Relaxed crystal structures

Dy2Mo3O12 (P-421m), relaxed in r2SCAN:
{"group": "P-42_1m", "cell": {"a": 7.351, "c": 10.564}, "sites": [["Dy", "4e", 0.1861, 0.6861, 0.2615], ["Mo", "2a", 0, 0, 0], ["Mo", "4e", 0.2068, 0.7068, 0.6444], ["O", "4e", 0.1944, 0.6944, 0.479], ["O", "4e", 0.3737, 0.8737, 0.6904], ["O", "8f", 0.005, 0.2249, 0.7041], ["O", "8f", 0.0401, 0.8091, 0.0968]]}
